Relaxed surfaces of IrSbS (P213)

Miller indices refer to the conventional cell with roughly a = 6.0 Å. A slab's termination, or an adsorbate's site, needn't be the most stable one. Unless it was free, the lattice is the bulk crystal's, which may come from another functional.

A (100) slab (8 Ir, 8 S and 8 Sb atoms), relaxed in r2SCAN+rVV10:
24
Lattice="6.0523 0 0 0 6.0523 0 0 0 24.8793" pbc="T T F"
Sb 2.183 0.841 7.093
S 0.674 3.825 7.305
Ir 5.967 5.95 7.939
Ir 2.808 3.095 8.184
S 3.68 5.36 8.524
Sb 5.248 2.286 8.599
S 2.309 2.269 10.211
Sb 0.74 5.279 10.211
Ir 3.089 0.063 10.839
Ir 0.055 2.915 10.991
S 5.333 0.686 11.623
Sb 3.757 3.745 11.662
Sb 2.295 0.718 13.218
S 0.719 3.712 13.256
Ir 5.997 5.941 13.888
Ir 2.964 3.09 14.04
Sb 5.312 2.253 14.669
S 3.744 5.295 14.668
Sb 0.804 5.312 16.28
S 2.372 2.334 16.355
Ir 3.244 0.069 16.695
Ir 0.086 2.924 16.94
S 5.378 0.799 17.574
Sb 3.87 3.867 17.786

A (201) slab (16 Ir, 16 S and 16 Sb atoms), relaxed in r2SCAN+rVV10:
48
Lattice="6.0523 0 0 0 13.5333 0 0 0 24.5132" pbc="T T F"
Sb 2.22 11.858 7.05
Sb 3.233 1.979 7.068
Ir 5.908 10.806 7.56
S 3.75 9.984 7.807
Ir 3.451 4.35 7.899
S 2.11 6.265 7.887
S 5.588 4.241 8.471
S 0.758 1.059 8.576
Ir 2.964 0.132 8.906
Ir 0.055 6.508 9.004
Sb 0.751 9.073 9.157
Sb 5.347 12.652 9.161
Sb 3.694 7.047 9.795
Sb 2.359 3.678 10.052
Ir 3.082 9.566 10.121
Ir 0.009 2.664 10.197
S 3.82 1.753 10.596
S 2.364 11.885 10.555
S 5.341 9.773 11.089
S 0.635 6.358 11.255
Ir 0.129 12.09 11.561
Ir 2.927 5.468 11.748
Sb 0.787 1.012 12.009
Sb 5.291 4.404 11.981
Sb 2.265 9.129 12.532
Sb 3.813 12.521 12.504
Ir 5.954 8.065 12.765
Ir 3.155 1.443 12.952
S 3.661 7.176 13.259
S 2.315 3.76 13.424
S 0.794 11.78 13.917
S 5.39 1.649 13.958
Ir 3.035 10.869 14.317
Ir 0.056 3.967 14.392
Sb 5.385 9.856 14.461
Sb 0.668 6.486 14.718
Sb 2.321 0.881 15.352
Sb 3.777 4.46 15.356
Ir 3.082 7.025 15.509
Ir 5.991 13.401 15.607
S 3.784 12.474 15.937
S 2.562 9.292 16.042
S 5.136 7.268 16.626
Ir 0.424 9.184 16.614
S 0.724 3.549 16.706
Ir 2.882 2.727 16.953
Sb 0.207 11.554 17.446
Sb 5.246 1.675 17.463

A (110) slab (12 Ir, 12 S and 12 Sb atoms), relaxed in r2SCAN+rVV10:
36
Lattice="6.0523 0 0 0 8.5592 0 0 0 27.014" pbc="T T F"
S 2.232 7.789 7.199
S 3.796 3.417 8.124
Ir 5.893 4.299 8.17
Sb 2.136 5.407 8.277
Ir 0.24 8.226 8.368
Sb 0.782 2.083 9.045
Sb 3.815 8.508 9.133
Ir 3.083 2.262 10.207
Sb 5.277 5.405 10.33
S 0.71 7.415 10.417
Ir 2.937 6.445 10.49
S 5.374 2.132 11.217
S 2.314 4.252 11.441
Ir 5.983 0.008 12.338
Sb 2.298 1.067 12.396
Ir 0.087 4.152 12.416
S 3.735 7.584 12.474
Sb 3.776 4.279 13.47
Sb 0.75 6.42 13.544
S 0.708 3.115 14.54
Sb 5.324 1.073 14.618
Ir 3.113 6.547 14.598
Ir 2.957 2.132 14.676
S 5.34 6.447 15.573
S 2.348 0.008 15.797
Ir 5.963 4.254 16.524
S 3.736 3.284 16.597
Sb 2.251 5.294 16.684
Ir 0.057 8.437 16.806
Sb 0.788 2.191 17.881
Sb 3.808 0.057 17.969
Ir 3.266 2.473 18.645
Sb 5.162 5.292 18.737
Ir 2.867 6.4 18.844
S 0.77 7.282 18.89
S 5.258 2.91 19.815

A (211) slab (20 Ir, 20 S and 20 Sb atoms), relaxed in r2SCAN+rVV10 with the first 24 atoms held:
60
Lattice="8.5592 0 0 0 10.4828 0 0 0 26.1929" pbc="T T F"
S 6.419 0.525 10.99
Sb 6.419 3.03 10.99
Ir 6.419 6.858 10.99
Sb 4.28 8.308 10.963
S 0 5.649 11.073
Ir 2.033 7.032 11.051
S 1.142 2.154 11.565
Sb 3.232 4.814 11.62
Ir 0 0.044 12.102
Ir 4.386 0.044 12.287
S 5.277 5.649 12.801
Sb 7.467 8.308 12.856
Sb 0 4.814 13.434
S 4.28 2.154 13.544
Ir 2.14 3.363 13.46
Ir 6.313 3.538 13.522
S 2.14 7.514 13.46
Sb 2.14 10.018 13.46
S 5.422 9.143 14.036
Sb 7.512 1.32 14.091
Ir 4.28 7.032 14.572
Ir 0.107 7.032 14.757
S 0.997 2.154 15.272
Sb 3.187 4.814 15.327
Ir 0.032 7.029 7.301
S 4.092 10.001 7.471
Sb 7.529 4.761 7.801
S 5.466 2.288 8.006
Sb 0.086 1.236 8.281
Ir 4.525 7.992 8.376
S 2.2 4.075 8.524
Sb 2.203 6.669 8.53
Ir 6.047 0.096 8.705
Ir 2.191 10.147 8.775
S 5.448 5.666 9.074
Sb 7.347 8.31 9.074
Ir 4.268 3.556 9.596
Ir 0.139 3.527 9.777
Sb 3.199 1.33 10.378
S 0.905 9.16 10.38
S 6.414 4.021 15.895
Sb 6.413 6.487 15.894
Ir 1.937 0.04 16.022
Sb 4.231 1.295 15.977
Ir 6.407 10.329 15.969
S 8.518 9.089 16.079
S 1.135 5.692 16.42
Sb 3.276 8.36 16.58
Ir 0.065 3.674 17.014
Ir 4.398 3.511 17.25
Sb 7.503 1.481 17.676
S 5.32 9.029 17.783
Ir 2.192 6.652 18.137
S 1.365 0.559 18.311
Ir 6.261 6.877 18.359
Sb 2.129 3.075 18.546
S 4.249 5.66 18.47
Sb 0.023 7.996 18.47
S 5.756 2.7 19.069
Sb 7.513 4.713 19.187
